Relaxed structures from a DFT study of interstitial H in amorphous Ga-Zn oxide (Ga:Zn = 1:1)

They can include metastable forms and reference structures, such as a clean host or a free molecule. Learned potentials proposed many of the starting structures, and made any amorphous part.

A periodic cell (Ga36HO90Zn36, charge +1), relaxed in r2SCAN:
163
Lattice="12.613 0 0 0 12.613 0 0 0 12.613" pbc="T T T"
O 4.349 5.862 0.002
O 4.558 8.702 0.03
O 11.947 10.605 0.01
O 10.434 0.642 0.148
O 2.545 10.401 0.198
Zn 6.051 7.008 0.372
O 12.568 7.433 0.523
O 8.623 10.935 0.616
O 6.329 1.194 0.795
Zn 6.782 3.077 0.83
O 6.988 8.641 1.045
O 0.834 3.115 1.094
Zn 9.042 5.261 1.099
O 3.849 0.06 1.229
Zn 3.976 2.05 1.259
O 11.091 5.107 1.3
Zn 8.948 8.697 1.317
Zn 0.104 1.304 1.381
Zn 9.448 1.831 1.378
O 8.52 3.474 1.355
Ga 3.422 9.243 1.473
Ga 4.463 5.223 1.697
Ga 11.963 11.001 1.794
O 0.768 12.197 1.783
Ga 5.591 12.497 1.939
O 5.207 3.555 1.959
Ga 0.422 7.882 2.222
O 5.725 6.419 2.258
O 11.221 2.045 2.392
O 8.752 6.734 2.368
O 2.264 8.108 2.425
Ga 8.755 11.466 2.395
O 2.822 5.05 2.541
Ga 1.795 3.481 2.584
Ga 11.447 3.837 2.572
Zn 2.489 12.244 2.564
O 8.693 0.719 2.844
O 12.352 9.503 2.825
O 6.824 11.444 2.764
O 10.633 11.687 2.8
O 2.788 1.993 2.873
Zn 6.554 9.518 2.861
O 4.572 9.677 2.857
O 8.798 9.636 3.026
Ga 7.159 6.747 3.392
H 2.714 5.485 3.466
Zn 10.378 6.401 3.486
O 12.322 6.728 3.509
O 5.247 0.89 3.58
Zn 10.542 0.758 3.731
O 0.392 3.963 3.652
Zn 5.929 3.716 3.76
O 10.277 4.41 3.925
Zn 7.173 0.827 4.039
O 2.794 11.296 4.172
Zn 2.363 7.873 4.376
O 6.948 8.295 4.409
Ga 3.845 1.741 4.457
O 6.944 5.303 4.519
Ga 12.237 10.029 4.634
Ga 4.178 10.218 4.609
Zn 8.534 4.065 4.677
Ga 0.488 5.523 4.681
O 7.261 2.659 4.795
O 2.275 5.946 4.846
Ga 8.924 8.966 4.754
O 4.461 3.428 5.047
O 9.533 7.215 5.015
O 12.587 11.774 5.106
O 10.559 9.839 5.274
O 0.831 8.824 5.377
O 10.397 1.653 5.478
O 2.57 1.221 5.575
Zn 1.805 12.126 5.634
Zn 10.911 3.525 5.714
O 3.508 8.771 5.702
O 5.552 10.631 5.732
O 7.687 12.58 5.743
Zn 3.306 4.714 6.038
O 12.234 4.872 6.144
Zn 11.807 0.285 6.444
Zn 6.023 2.704 6.35
Zn 6.382 5.709 6.36
Zn 6.541 8.957 6.392
O 8.331 9.675 6.428
Ga 9.014 0.921 6.534
O 9.292 4.543 6.531
Ga 9.281 6.417 6.634
Ga 6.143 12.104 6.648
Ga 1.937 9.322 6.732
O 5.208 1.092 6.858
Ga 9.923 10.438 6.902
O 7.611 6.966 7.143
O 4.535 5.839 7.189
O 2.033 11.022 7.311
O 10.115 12.217 7.312
O 0.317 1.407 7.374
Zn 2.217 1.8 7.365
O 2.427 3.73 7.413
O 6.522 4.119 7.521
Zn 4.059 7.683 7.561
O 10.758 6.765 7.758
Ga 11.938 5.343 7.882
O 8.532 1.787 8.049
Zn 8.379 3.716 8.114
O 5.63 8.648 8.135
O 2.244 8.212 8.156
O 11.019 9.819 8.227
O 5.976 11.926 8.509
O 11.223 3.879 8.719
Ga 5.073 4.719 8.703
O 3.03 0.614 8.752
Ga 4.854 0.896 8.751
O 0.827 5.814 8.833
Zn 12.314 2.196 8.933
Zn 7.073 7.488 8.981
Ga 10.717 8.175 8.959
Ga 1.992 4.327 9.052
Ga 2.335 11.566 9.074
O 4.795 2.857 9.158
Zn 5.525 10.235 9.313
Zn 9.204 0.592 9.398
Ga 1.17 7.523 9.495
O 9.001 7.883 9.647
Zn 11.623 11.246 9.564
O 6.205 5.843 9.726
O 11.145 0.772 9.784
O 3.471 5.036 9.909
O 1.204 2.981 10.007
O 8.708 4.255 9.988
O 12.185 8.218 10.095
O 0.858 11.286 10.124
O 3.7 10.712 10.166
Ga 10.512 4.208 10.408
O 9.861 11.047 10.431
O 6.79 9.405 10.655
O 4.999 0.822 10.803
Zn 8.738 9.521 10.764
Ga 7.191 4.821 10.891
O 2.333 7.53 10.913
Ga 4.626 2.706 10.975
O 8.167 0.415 11.056
O 10.945 5.837 11.168
Zn 3.145 9.196 11.271
Zn 9.308 6.865 11.359
Ga 11.518 1.381 11.472
Ga 2.914 5.873 11.498
O 11.353 3.172 11.621
O 6.188 3.476 11.622
Ga 6.526 0.358 11.764
Ga 1.383 2.997 11.875
O 1.289 5.028 11.948
O 0.653 1.078 12.022
Zn 11.728 8.805 11.98
Zn 3.882 11.791 11.995
Ga 9.44 11.927 11.987
Zn 0.96 11.594 12.098
O 3.276 2.825 12.204
O 7.753 5.992 12.233
O 9.786 8.505 12.241
Ga 6.198 9.665 12.371
Ga 12.229 5.686 12.533
O 5.768 11.416 12.525

A periodic cell (Ga36HO90Zn36, charge +1), relaxed in HSE06:
163
Lattice="12.613 0 0 0 12.613 0 0 0 12.613" pbc="T T T"
O 4.337 5.871 0.007
O 4.554 8.71 0.034
O 11.958 10.585 0.034
O 10.429 0.645 0.138
O 2.545 10.401 0.213
Zn 6.061 7 0.377
O 12.567 7.422 0.533
O 8.623 10.938 0.617
O 6.307 1.198 0.79
Zn 6.768 3.08 0.823
O 6.977 8.644 1.04
O 0.848 3.11 1.088
Zn 9.042 5.252 1.104
O 3.855 0.053 1.242
Zn 3.976 2.048 1.259
O 8.511 3.468 1.335
O 11.095 5.098 1.301
Zn 8.933 8.698 1.314
Zn 0.104 1.308 1.377
Zn 9.446 1.832 1.377
Ga 3.425 9.234 1.479
Ga 4.459 5.231 1.695
Ga 11.968 10.999 1.81
O 0.757 12.203 1.8
O 5.205 3.569 1.958
Ga 5.592 12.513 1.953
Ga 0.423 7.884 2.226
O 5.729 6.413 2.257
O 11.219 2.052 2.385
O 8.747 6.727 2.371
O 2.26 8.111 2.428
Ga 8.752 11.464 2.392
O 2.826 5.053 2.545
Ga 1.794 3.492 2.577
Ga 11.443 3.838 2.576
Zn 2.484 12.223 2.557
O 8.687 0.712 2.837
O 12.363 9.502 2.836
O 6.819 11.447 2.755
O 10.627 11.687 2.795
O 2.793 2.015 2.873
Zn 6.552 9.522 2.858
O 4.568 9.662 2.866
O 8.797 9.639 3.026
Ga 7.157 6.748 3.392
H 2.715 5.481 3.463
Zn 10.376 6.396 3.492
O 12.322 6.729 3.509
O 5.25 0.904 3.582
O 0.391 3.968 3.641
Zn 10.53 0.765 3.716
Zn 5.918 3.724 3.765
O 10.274 4.405 3.924
Zn 7.18 0.836 4.049
O 2.809 11.291 4.17
Ga 3.84 1.748 4.45
Zn 2.365 7.865 4.383
O 6.952 8.296 4.4
O 6.937 5.312 4.519
Ga 12.25 10.015 4.645
Ga 4.183 10.211 4.611
Zn 8.525 4.079 4.689
Ga 0.488 5.522 4.674
Ga 8.928 8.962 4.745
O 7.256 2.671 4.787
O 2.271 5.937 4.84
O 4.456 3.426 5.05
O 9.531 7.215 5.014
O 12.604 11.752 5.117
O 10.572 9.815 5.271
O 0.841 8.817 5.389
O 10.393 1.65 5.471
O 2.583 1.209 5.572
Zn 1.824 12.11 5.635
Zn 10.909 3.529 5.711
O 3.512 8.772 5.703
O 5.548 10.645 5.732
O 7.678 12.597 5.76
Zn 3.305 4.716 6.048
O 12.236 4.878 6.137
Zn 6.018 2.704 6.342
Zn 11.817 0.294 6.424
Zn 6.39 5.706 6.37
Zn 6.549 8.983 6.388
O 8.342 9.681 6.409
Ga 9.029 0.905 6.54
O 9.297 4.549 6.53
Ga 9.291 6.42 6.632
Ga 1.948 9.314 6.737
Ga 6.135 12.113 6.654
O 5.212 1.097 6.874
Ga 9.935 10.43 6.887
O 7.625 6.96 7.143
O 4.54 5.834 7.197
O 2.045 11.008 7.319
O 10.135 12.203 7.28
O 0.311 1.417 7.371
Zn 2.21 1.803 7.354
O 2.419 3.735 7.419
O 6.522 4.112 7.522
Zn 4.064 7.679 7.57
O 10.765 6.767 7.753
Ga 11.947 5.348 7.873
O 8.551 1.788 8.04
Zn 8.378 3.715 8.111
O 5.638 8.648 8.128
O 2.244 8.201 8.154
O 11.004 9.816 8.229
O 5.963 11.925 8.507
O 3.027 0.609 8.748
O 11.23 3.894 8.72
Ga 5.076 4.716 8.705
Ga 4.845 0.895 8.753
O 0.829 5.812 8.829
Zn 12.311 2.201 8.931
Zn 7.076 7.483 8.97
Ga 10.721 8.173 8.956
Ga 1.994 4.327 9.057
Ga 2.333 11.566 9.077
O 4.787 2.864 9.159
Zn 5.523 10.235 9.316
Zn 9.188 0.643 9.432
Ga 1.17 7.516 9.493
O 9.009 7.884 9.643
Zn 11.607 11.259 9.551
O 6.214 5.834 9.721
O 11.132 0.785 9.789
O 3.467 5.041 9.912
O 1.202 2.988 10.012
O 8.714 4.25 9.988
O 12.187 8.211 10.087
O 0.848 11.297 10.115
O 3.688 10.707 10.171
Ga 10.517 4.215 10.404
O 9.863 11.045 10.449
O 6.789 9.411 10.661
O 5.01 0.833 10.792
Zn 8.74 9.518 10.765
Ga 7.199 4.818 10.886
O 2.33 7.527 10.909
Ga 4.632 2.707 10.971
O 8.159 0.416 11.072
O 10.946 5.832 11.179
Zn 3.135 9.193 11.283
Zn 9.312 6.868 11.35
Ga 11.515 1.386 11.472
Ga 2.91 5.874 11.497
O 11.345 3.171 11.609
O 6.187 3.483 11.613
Ga 6.515 0.358 11.766
Ga 1.392 2.993 11.873
O 0.644 1.076 12.021
O 1.29 5.027 11.955
Zn 11.723 8.791 11.987
Zn 3.885 11.771 12.013
Ga 9.437 11.929 11.991
Zn 0.936 11.585 12.089
O 3.281 2.814 12.196
O 7.76 5.987 12.224
O 9.782 8.5 12.243
Ga 6.191 9.667 12.369
Ga 12.23 5.681 12.538
O 5.769 11.416 12.515

A periodic cell (Ga36HO90Zn36, charge -1), relaxed in r2SCAN:
163
Lattice="12.613 0 0 0 12.613 0 0 0 12.613" pbc="T T T"
O 4.508 8.752 0.041
O 12.021 10.61 0.047
O 10.397 0.629 0.101
O 2.564 10.503 0.202
Zn 6.091 6.951 0.383
O 12.574 7.484 0.53
O 8.627 10.936 0.609
O 8.629 3.444 0.698
O 6.573 1.171 0.753
Zn 6.766 3.118 0.851
O 0.85 3.125 1.079
Zn 9.033 5.223 1.108
O 6.956 8.632 1.056
O 3.928 0.155 1.229
Zn 3.834 2.135 1.214
Zn 9.397 1.843 1.332
O 11.118 5.128 1.296
Zn 8.92 8.678 1.336
Zn 0.148 1.336 1.399
Ga 3.407 9.302 1.486
Ga 4.316 5.274 1.673
O 5.081 3.571 1.788
Ga 11.996 11.033 1.821
Ga 5.681 0.019 1.923
O 0.775 12.247 1.901
O 5.742 6.323 2.245
O 11.189 2.063 2.325
Ga 0.403 7.905 2.253
O 8.725 6.681 2.377
O 2.231 8.21 2.444
Ga 8.754 11.497 2.38
Ga 1.839 3.64 2.546
O 2.719 5.193 2.453
Ga 11.476 3.842 2.552
Zn 2.543 12.313 2.553
O 6.82 11.48 2.759
O 10.625 11.732 2.765
O 8.691 0.765 2.851
O 2.76 2.062 2.893
Zn 6.549 9.547 2.868
O 12.293 9.516 2.852
O 4.572 9.675 2.872
H 7.459 3.417 2.99
O 8.775 9.656 3.019
Ga 7.127 6.717 3.414
O 5.358 1.061 3.547
Zn 10.375 6.378 3.495
O 12.323 6.714 3.51
Zn 5.946 3.754 3.588
Zn 10.556 0.798 3.714
O 0.389 3.954 3.651
O 10.21 4.386 3.846
Zn 7.22 0.836 4.129
O 2.851 11.383 4.174
Zn 2.396 7.755 4.349
Ga 3.878 1.807 4.421
O 6.946 8.295 4.397
Zn 8.406 3.967 4.513
O 6.911 5.329 4.609
Ga 4.158 10.214 4.617
Ga 0.528 5.508 4.686
Ga 12.208 10.072 4.662
Ga 8.919 8.999 4.757
O 4.626 3.446 5.014
O 9.576 7.271 5.006
O 12.582 11.809 5.146
O 2.183 6.036 5.172
O 10.495 9.984 5.246
O 7.725 2.372 5.37
O 0.797 8.854 5.356
O 10.479 1.653 5.477
O 2.663 1.253 5.591
Zn 10.806 3.574 5.646
Zn 1.799 12.19 5.626
O 3.489 8.756 5.671
O 5.533 10.594 5.751
O 7.744 12.397 5.751
Zn 3.352 4.724 5.996
O 12.167 4.867 6.108
Ga 8.853 1.139 6.417
Zn 6.074 2.714 6.393
Zn 6.377 5.721 6.412
Zn 6.533 8.921 6.4
Zn 11.726 0.334 6.469
O 9.269 4.593 6.499
O 8.326 9.627 6.463
Ga 9.273 6.444 6.605
Ga 1.924 9.321 6.687
Ga 6.181 12.055 6.657
O 5.281 1.071 6.876
Ga 9.839 10.566 6.882
O 4.535 5.842 7.215
O 7.613 6.998 7.157
O 2.103 11.02 7.265
O 9.998 12.331 7.342
Zn 2.264 1.793 7.39
O 2.446 3.721 7.37
O 0.41 1.21 7.472
Zn 4.018 7.674 7.548
O 6.52 4.141 7.575
O 10.753 6.79 7.743
Ga 11.914 5.346 7.844
O 8.53 1.853 8.071
Zn 8.408 3.768 8.101
O 2.22 8.246 8.147
O 5.602 8.621 8.144
O 10.992 9.872 8.149
O 5.989 11.885 8.519
Ga 4.896 0.879 8.749
O 11.245 3.867 8.71
Ga 5.078 4.729 8.733
O 3.076 0.597 8.763
O 0.809 5.828 8.797
Zn 12.339 2.181 8.903
Ga 10.693 8.235 8.908
Ga 1.998 4.351 8.997
Zn 7.065 7.477 9.005
Ga 2.36 11.55 9.033
O 4.76 2.853 9.141
Zn 9.261 0.563 9.252
Zn 5.518 10.203 9.32
Ga 1.137 7.541 9.47
Zn 11.656 11.232 9.513
O 9.01 7.881 9.645
O 11.175 0.72 9.774
O 6.225 5.835 9.757
O 1.232 2.99 9.949
O 3.455 5.086 9.871
O 8.759 4.299 9.989
O 12.155 8.257 10.063
O 0.89 11.245 10.085
O 3.71 10.709 10.157
Ga 10.558 4.189 10.42
O 10.008 10.86 10.521
O 6.779 9.356 10.67
O 5.047 0.823 10.805
Zn 8.72 9.472 10.811
O 8.2 0.236 10.892
Ga 7.226 4.793 10.913
O 2.297 7.567 10.897
Ga 4.613 2.698 10.957
O 10.981 5.825 11.169
Zn 9.335 6.833 11.336
Zn 3.11 9.231 11.28
Ga 11.528 1.329 11.464
O 11.52 3.14 11.545
Ga 2.915 5.911 11.473
O 6.166 3.47 11.588
Ga 6.61 0.339 11.716
Ga 1.303 3.045 11.828
O 1.281 5.066 11.909
Ga 9.468 11.874 11.942
O 0.659 1.033 12.028
Zn 11.697 8.845 11.969
Zn 0.978 11.608 12.048
Zn 3.929 11.84 11.981
O 3.206 2.807 12.111
O 7.753 6.027 12.213
O 9.784 8.454 12.284
Ga 6.164 9.654 12.379
Ga 12.252 5.74 12.548
O 5.795 11.422 12.485
O 4.359 5.93 12.568

A periodic cell (Ga36HO90Zn36, charge -1), relaxed in HSE06:
163
Lattice="12.613 0 0 0 12.613 0 0 0 12.613" pbc="T T T"
O 4.49 8.763 0.043
O 10.398 0.63 0.091
O 12.023 10.596 0.066
O 2.557 10.509 0.214
Zn 6.12 6.926 0.392
O 12.571 7.474 0.54
O 8.637 10.936 0.611
O 6.553 1.162 0.743
O 8.621 3.44 0.728
Zn 6.761 3.106 0.84
O 6.94 8.63 1.043
O 0.868 3.117 1.071
Zn 9.044 5.219 1.109
O 3.938 0.148 1.244
Zn 3.838 2.13 1.218
Zn 9.405 1.838 1.33
O 11.127 5.116 1.296
Zn 8.902 8.692 1.326
Zn 0.146 1.34 1.394
Ga 3.401 9.297 1.491
Ga 4.319 5.273 1.659
O 5.083 3.575 1.784
Ga 11.996 11.033 1.833
Ga 5.683 0.032 1.94
O 0.763 12.254 1.917
O 5.753 6.303 2.248
O 11.191 2.069 2.325
Ga 0.399 7.908 2.257
O 2.725 5.191 2.43
O 8.723 6.676 2.381
O 2.222 8.214 2.446
Ga 8.75 11.494 2.379
Ga 1.84 3.648 2.538
Zn 2.536 12.302 2.549
Ga 11.472 3.843 2.561
O 6.816 11.475 2.742
O 8.685 0.757 2.845
O 10.619 11.729 2.765
O 2.767 2.082 2.895
Zn 6.541 9.546 2.861
O 12.301 9.52 2.86
O 4.56 9.666 2.877
H 7.451 3.394 3.008
O 8.774 9.658 3.02
Ga 7.132 6.716 3.418
Zn 10.37 6.377 3.506
O 12.321 6.717 3.511
O 5.36 1.062 3.556
Zn 5.93 3.781 3.588
O 0.392 3.964 3.638
Zn 10.548 0.802 3.703
O 10.211 4.385 3.851
Zn 7.229 0.86 4.136
O 2.855 11.379 4.171
Ga 3.877 1.816 4.417
Zn 2.392 7.758 4.356
O 6.946 8.294 4.386
Zn 8.402 3.97 4.518
O 6.913 5.334 4.613
Ga 4.155 10.213 4.617
Ga 0.525 5.509 4.68
Ga 12.214 10.066 4.67
Ga 8.921 8.999 4.75
O 4.623 3.446 5.018
O 9.569 7.273 5.009
O 2.183 6.025 5.151
O 10.504 9.966 5.248
O 12.588 11.796 5.159
O 7.731 2.378 5.385
O 0.801 8.854 5.367
O 10.472 1.652 5.472
O 2.674 1.243 5.586
Zn 1.808 12.179 5.626
Zn 10.806 3.577 5.653
O 3.487 8.762 5.672
O 5.524 10.608 5.748
O 7.73 12.412 5.759
Zn 3.347 4.73 6.01
O 12.174 4.87 6.105
Ga 8.857 1.135 6.421
Zn 6.071 2.716 6.392
Zn 6.391 5.717 6.424
Zn 6.536 8.946 6.393
O 8.329 9.638 6.444
Zn 11.727 0.344 6.458
O 9.278 4.601 6.507
Ga 9.28 6.447 6.606
Ga 1.928 9.318 6.693
Ga 6.171 12.065 6.659
O 5.284 1.076 6.891
Ga 9.844 10.563 6.872
O 4.541 5.84 7.222
O 7.625 6.997 7.157
O 2.103 11.012 7.274
O 10 12.323 7.329
Zn 2.255 1.797 7.377
O 2.444 3.727 7.382
O 0.397 1.241 7.458
O 6.52 4.138 7.581
Zn 4.019 7.671 7.555
O 10.762 6.795 7.736
Ga 11.922 5.351 7.837
O 8.546 1.851 8.07
Zn 8.409 3.762 8.1
O 2.216 8.235 8.142
O 5.605 8.623 8.132
O 10.978 9.871 8.15
O 5.975 11.883 8.514
O 11.255 3.882 8.711
Ga 5.08 4.729 8.736
O 3.072 0.594 8.758
Ga 4.887 0.877 8.752
O 0.811 5.826 8.796
Zn 12.339 2.187 8.909
Ga 10.7 8.235 8.901
Ga 2 4.353 9.007
Zn 7.064 7.476 8.995
Ga 2.36 11.552 9.036
O 4.756 2.861 9.145
Zn 9.259 0.567 9.261
Zn 5.513 10.202 9.317
Ga 1.137 7.534 9.468
Zn 11.647 11.236 9.508
O 9.02 7.883 9.638
O 11.173 0.726 9.777
O 6.233 5.83 9.754
O 3.453 5.093 9.874
O 1.231 2.999 9.96
O 8.767 4.299 9.99
O 12.158 8.254 10.055
O 0.886 11.251 10.079
O 3.7 10.704 10.157
Ga 10.564 4.196 10.414
O 10.003 10.868 10.526
O 6.777 9.348 10.666
O 5.059 0.831 10.792
Zn 8.722 9.469 10.805
O 8.196 0.235 10.902
Ga 7.235 4.79 10.906
O 2.293 7.566 10.893
Ga 4.625 2.696 10.955
O 10.987 5.819 11.18
Zn 9.345 6.836 11.322
Zn 3.093 9.236 11.29
Ga 11.528 1.334 11.462
O 11.508 3.138 11.535
Ga 2.917 5.917 11.472
O 6.169 3.479 11.582
Ga 6.603 0.327 11.712
Ga 1.322 3.042 11.83
O 1.29 5.067 11.918
Ga 9.466 11.877 11.945
O 0.652 1.03 12.028
Zn 11.693 8.833 11.978
Zn 0.956 11.6 12.041
Zn 3.931 11.823 12
O 3.219 2.794 12.107
O 7.77 6.016 12.204
O 9.779 8.452 12.28
Ga 6.144 9.641 12.364
O 5.795 11.41 12.457
Ga 12.258 5.732 12.553
O 4.361 5.941 12.565

A periodic cell (Ga36HO90Zn36, charge +1), relaxed in r2SCAN:
163
Lattice="12.613 0 0 0 12.613 0 0 0 12.613" pbc="T T T"
O 4.401 5.87 0.01
O 4.546 8.717 0.039
O 11.986 10.632 0
O 10.339 0.693 0.134
O 2.573 10.463 0.197
Zn 6.068 6.96 0.404
O 12.591 7.459 0.534
O 8.617 10.944 0.62
Zn 6.782 3.102 0.712
O 6.552 1.164 0.763
O 0.827 3.168 1.097
Zn 9.049 5.253 1.123
O 6.976 8.628 1.071
O 3.888 0.136 1.197
Zn 3.789 2.103 1.206
O 11.089 5.116 1.288
Zn 8.95 8.724 1.327
Zn 0.185 1.355 1.435
Zn 9.412 1.855 1.431
O 8.455 3.493 1.447
Ga 3.432 9.28 1.475
Ga 4.388 5.229 1.745
O 5.145 3.506 1.779
Ga 12.013 11.01 1.782
O 0.798 12.223 1.804
Ga 5.64 12.555 1.847
Ga 0.453 7.887 2.242
O 5.805 6.297 2.284
O 11.227 2.06 2.377
O 8.779 6.758 2.374
O 2.279 8.185 2.446
Ga 8.805 11.494 2.382
O 2.785 5.175 2.501
Zn 2.535 12.235 2.524
Ga 1.836 3.667 2.556
Ga 11.485 3.852 2.564
O 12.343 9.506 2.813
O 6.821 11.534 2.798
O 10.672 11.695 2.772
O 8.742 0.715 2.907
O 2.709 2.053 2.868
Zn 6.567 9.596 2.87
O 4.595 9.717 2.852
O 8.777 9.678 3.034
Zn 5.885 2.996 3.433
Ga 7.191 6.849 3.354
O 5.258 1.04 3.521
Zn 10.417 6.415 3.495
O 12.344 6.731 3.513
Zn 10.622 0.754 3.73
O 0.395 3.983 3.667
O 10.252 4.42 3.888
Zn 7.198 0.655 4.071
O 2.88 11.399 4.175
Ga 3.734 1.787 4.44
H 6.102 5.026 4.353
Zn 2.436 7.772 4.359
O 6.947 8.345 4.41
Zn 8.527 4.02 4.612
O 6.927 5.448 4.648
Ga 12.25 10.046 4.617
Ga 4.185 10.227 4.612
O 7.253 2.652 4.719
Ga 0.543 5.535 4.697
Ga 8.936 8.998 4.761
O 4.518 3.453 4.953
O 9.503 7.226 4.995
O 12.587 11.806 5.071
O 2.186 6.071 5.203
O 0.857 8.864 5.332
O 10.572 9.857 5.272
O 10.421 1.666 5.47
O 2.546 1.243 5.614
Zn 1.807 12.131 5.628
Zn 10.9 3.545 5.682
O 3.536 8.784 5.686
O 5.572 10.67 5.719
O 7.709 12.574 5.793
Zn 3.328 4.731 5.991
O 12.189 4.882 6.123
Zn 5.984 2.763 6.285
Zn 11.838 0.296 6.445
Zn 6.549 9.011 6.407
O 8.343 9.715 6.426
Ga 9.055 0.931 6.532
O 9.244 4.561 6.477
Zn 6.423 5.805 6.582
Ga 9.325 6.431 6.628
Ga 1.945 9.31 6.7
Ga 6.143 12.125 6.675
O 5.237 1.124 6.854
Ga 9.946 10.449 6.909
O 4.55 5.85 7.218
O 7.695 7.043 7.202
O 2.051 11.018 7.284
O 10.144 12.229 7.321
O 0.331 1.39 7.416
Zn 2.217 1.82 7.41
O 2.517 3.731 7.422
O 6.522 4.105 7.532
Zn 4.049 7.693 7.558
O 10.785 6.775 7.759
Ga 11.971 5.349 7.863
O 8.567 1.817 8.027
Zn 8.398 3.734 8.102
O 5.636 8.661 8.131
O 2.256 8.25 8.164
O 11.036 9.817 8.227
O 5.966 11.94 8.525
Ga 4.857 0.917 8.738
O 11.223 3.896 8.701
Ga 5.055 4.71 8.722
O 3.043 0.607 8.755
O 0.853 5.825 8.818
Zn 12.302 2.204 8.951
Ga 2.015 4.341 9.041
Zn 7.089 7.549 9.034
Ga 10.736 8.178 8.974
Ga 2.35 11.553 9.047
O 4.787 2.844 9.15
Zn 5.52 10.239 9.319
Zn 9.238 0.631 9.37
Ga 1.192 7.53 9.496
Zn 11.647 11.237 9.575
O 6.226 5.857 9.698
O 9.029 7.884 9.679
O 11.148 0.774 9.815
O 3.49 5.029 9.931
O 1.202 2.999 9.978
O 8.736 4.253 9.983
O 12.208 8.226 10.104
O 0.882 11.291 10.111
O 3.71 10.709 10.155
Ga 10.546 4.232 10.398
O 9.932 10.983 10.481
O 6.797 9.39 10.665
O 4.988 0.822 10.831
Zn 8.752 9.511 10.796
O 8.158 0.315 10.948
Ga 7.211 4.839 10.858
O 2.364 7.536 10.909
Ga 4.595 2.713 10.961
O 10.968 5.855 11.166
Zn 3.137 9.214 11.28
Zn 9.332 6.865 11.39
Ga 11.5 1.385 11.512
O 6.199 3.466 11.53
Ga 2.948 5.885 11.526
O 11.425 3.193 11.591
Ga 6.552 0.344 11.72
Ga 1.307 3.057 11.853
O 1.287 5.067 11.916
O 0.636 1.089 12.046
Zn 11.746 8.828 11.988
Zn 3.902 11.828 11.954
Ga 9.435 11.923 11.969
O 3.211 2.845 12.134
Zn 0.978 11.639 12.074
O 7.775 5.972 12.235
O 9.808 8.502 12.274
Ga 6.184 9.647 12.382
Ga 12.245 5.723 12.542
O 5.78 11.416 12.539
